Relaxed point defects in MgMo3Te4 (P-1)

Each is one defect in a periodic cell, named by the atoms that it adds and removes. Nearby atoms may have rearranged, and its site needn't be the most stable one. Unless it was free, the lattice is the bulk crystal's, which may come from another functional.

One Te vacancy (Mg8Mo24Te31), relaxed in r2SCAN:
63
Lattice="6.1967 6.3841 7.3005 -6.5112 -8.3615 7.493 -4.434 -23.1937 7.4833" pbc="T T T"
Mg 0.033 0.006 0.059
Te -1.547 -5.22 4.509
Te 1.201 0.809 5.206
Mo -2.839 -11.59 5.647
Te -1.557 -9.065 5.976
Te 1.121 -3.238 6.412
Te -4.187 -18.005 6.535
Te -5.212 -10.565 6.526
Mo 3.562 1.08 6.691
Mo -1.713 -13.76 6.767
Mo -2.757 -6.37 6.806
Mo 4.759 3.387 6.984
Mo -0.648 -11.406 7.073
Mo -1.61 -4.032 7.094
Mo -3.997 -12.736 7.783
Mo -2.848 -10.372 8.081
Te -0.413 -6.288 8.269
Te -5.708 -20.951 8.472
Te 2.318 -0.283 8.788
Te -2.96 -15.105 8.878
Te -3.991 -7.69 8.93
Mo 3.582 2.261 9.111
Mo -1.734 -12.547 9.195
Mo -2.745 -5.133 9.214
Te -0.485 -10.1 9.538
Te -5.747 -24.864 9.706
Te -6.889 -17.442 9.655
Te 2.239 -4.201 10.244
Te -3.028 -18.946 10.43
Te -4.08 -11.564 10.353
Mg 3.431 -1.524 11.037
Mg -1.822 -16.268 11.116
Mg -2.867 -8.841 11.145
Mg -8.123 -23.632 11.184
Te -0.644 -13.624 11.905
Te -1.685 -6.159 11.905
Te -6.979 -20.919 12.007
Te 2.132 -7.697 12.575
Te 1.075 -0.302 12.622
Te -4.24 -15.259 12.733
Mo -1.963 -19.921 13.123
Mo -2.998 -12.663 13.067
Mo -8.305 -27.405 13.183
Te -0.671 -17.42 13.369
Te -1.796 -10.069 13.357
Te -7.077 -24.834 13.465
Mg -4.54 -17.933 14.24
Mo -1.88 -14.781 14.215
Mo -0.754 -12.437 14.468
Mg 0.736 -9.368 14.73
Mg -4.577 -24.155 14.857
Mo -3.105 -20.997 15.163
Mo -4.173 -13.781 15.177
Mo -9.457 -28.516 15.317
Mo -1.921 -18.764 15.475
Mo -3.038 -11.418 15.46
Mo -8.314 -26.173 15.583
Te -0.565 -7.16 15.722
Te -5.844 -21.863 15.79
Te -3.232 -16.167 16.282
Mo -1.916 -13.548 16.592
Te -5.946 -25.833 17.06
Te -3.178 -19.902 17.755
